Relaxed point defects in Ba2LaInSe5 (Cmc21)

Each is one defect in a periodic cell, named by the atoms that it adds and removes. Nearby atoms may have rearranged, and its site needn't be the most stable one. Unless it was free, the lattice is the bulk crystal's, which may come from another functional.

One Se vacancy (Ba20In10La10Se49), relaxed in r2SCAN+rVV10:
89
Lattice="0 0 13.3209 -10.9258 -9.5476 13.3209 10.9258 -9.5476 13.3209" pbc="T T T"
Se 0 -0.854 1.796
Ba 0 -2.217 6.69
La -2.145 -5.635 8.895
La 2.145 -5.635 8.895
Se -2.182 -2.71 9.077
Se 2.182 -2.71 9.077
Se -4.392 -6.066 10.925
Se 4.392 -6.066 10.925
Se 0 -6.132 10.997
Ba 0 -2.506 11.521
Ba -6.568 -7.357 13.313
Ba 6.568 -7.357 13.313
Ba -2.229 -7.281 13.32
Ba 2.229 -7.281 13.32
Se -2.203 -3.973 13.55
Se 2.203 -3.973 13.55
Se -6.561 -10.394 15.103
Se -2.152 -10.376 15.066
Se 2.152 -10.376 15.066
Se 6.561 -10.394 15.103
La -4.39 -3.992 15.519
La 0 -4.001 15.519
La 4.39 -3.992 15.519
Se -4.379 -6.885 15.721
Se 0 -6.904 15.683
Se 4.379 -6.885 15.721
In -8.74 -10.504 16.598
In -4.36 -10.464 16.56
In 0 -10.484 16.596
In 4.36 -10.464 16.56
In 8.74 -10.504 16.598
Se -2.191 -3.487 17.576
Se 2.191 -3.487 17.576
Ba -6.559 -7.084 18.193
Ba -2.184 -7.078 18.193
Ba 2.184 -7.078 18.193
Ba 6.559 -7.084 18.193
Se -8.741 -9.44 18.891
Se -4.366 -9.428 18.868
Se 0 -9.418 18.887
Se 4.366 -9.428 18.868
Se 8.741 -9.44 18.891
Ba -6.566 -11.756 19.997
Ba 6.566 -11.756 19.997
Ba -2.187 -11.693 20.014
Ba 2.187 -11.693 20.014
Se -4.355 -5.568 20.195
Se 0 -5.559 20.182
Se 4.355 -5.568 20.195
Se -6.562 -8.709 21.783
Se 6.562 -8.709 21.783
Se -2.131 -8.738 21.916
Se 2.131 -8.738 21.916
La -4.381 -15.102 22.162
La 0 -15.101 22.161
La 4.381 -15.102 22.162
Se -4.38 -12.213 22.395
Se 0 -12.212 22.43
Se 4.38 -12.213 22.395
In -4.356 -8.609 23.243
In 4.356 -8.609 23.243
In -8.746 -8.601 23.254
In 8.746 -8.601 23.254
In 0 -8.994 23.767
Se -2.184 -15.609 24.23
Se 2.184 -15.609 24.23
Ba -6.565 -12.002 24.844
Ba -2.222 -12.01 24.818
Ba 2.222 -12.01 24.818
Ba 6.565 -12.002 24.844
Se -8.756 -9.662 25.549
Se 8.756 -9.662 25.549
Se -4.352 -9.652 25.561
Se 4.352 -9.652 25.561
Ba 0 -16.89 26.63
Se -4.361 -13.534 26.836
Se 0 -13.462 26.804
Se 4.361 -13.534 26.836
La -2.177 -13.539 28.822
La 2.177 -13.539 28.822
Se -2.176 -16.424 29.04
Se 2.176 -16.424 29.04
Se -4.345 -12.995 30.882
Se 0 -13.009 30.891
Se 4.345 -12.995 30.882
Ba 0 -16.639 31.509
Se -2.185 -15.08 33.498
Se 2.185 -15.08 33.498
Se 0 -18.245 35.088
